Relaxed structures: P4/nmm LaOCl(001) on P4/nmm LaOBr(001)

1 cell of LaOCl(001) on 1 of LaOBr(001), with [010] along [100]; the film is strained by +1.1% and +1.1% in the plane and −1.0% along its normal. The learned potential PET-MAD placed the film on the substrate, for up to three pairs of terminations. DFT then relaxed up to 6 Å on each side of the interface, with the rest of the substrate held and the rest of the film rigid, and the same atoms of each slab alone.

The interface (6 Br, 6 Cl, 12 La and 12 O atoms), relaxed in r2SCAN+rVV10:
36
Lattice="4.1433 0 0 0 4.1433 0 0 0 56" pbc="T T F"
Br 2.07 0.003 7.507
La 0.003 2.072 9.095
O 0.007 0.002 10.292
O 2.076 2.072 10.29
La 2.073 0.003 11.493
Br 0 2.072 12.984
Br 2.072 0 15.009
La 0 2.072 16.503
O 0 0 17.697
O 2.072 2.072 17.697
La 2.072 0 18.892
Br 0 2.072 20.385
Br 2.072 0 22.41
La 0 2.071 23.904
O 0.001 0.001 25.102
O 2.072 2.071 25.102
La 2.071 0.002 26.302
Br 4.142 2.072 27.755
Cl 2.07 0.001 29.671
La 4.14 2.072 31.031
O 4.14 0.001 32.222
O 2.069 2.072 32.222
La 2.068 0.001 33.415
Cl 4.139 2.072 34.737
Cl 2.068 0.002 36.529
La 4.139 2.073 37.851
O 4.139 0.001 39.045
O 2.068 2.073 39.042
La 2.068 0.001 40.235
Cl 4.139 2.072 41.558
Cl 2.068 0.002 43.35
La 4.141 2.074 44.693
O 0.001 0.002 45.879
O 2.073 2.073 45.878
La 2.069 0.001 47.07
Cl 4.14 2.075 48.471

The strained slab of P4/nmm LaOCl(001) alone (6 Cl, 6 La and 6 O atoms), relaxed in r2SCAN+rVV10:
18
Lattice="4.1433 0 0 0 4.1433 0 0 0 32" pbc="T T F"
Cl 2.067 0.001 6.599
La 4.138 2.074 7.987
O 4.139 0.002 9.178
O 2.068 2.073 9.178
La 2.068 0.003 10.37
Cl 4.138 2.073 11.695
Cl 2.066 0.002 13.486
La 4.138 2.073 14.809
O 4.138 0.001 16.002
O 2.066 2.074 16
La 2.066 0.002 17.193
Cl 4.138 2.073 18.515
Cl 2.066 0.002 20.307
La 4.14 2.074 21.651
O 4.142 0.002 22.837
O 2.071 2.074 22.836
La 2.067 0.002 24.028
Cl 4.138 2.075 25.428
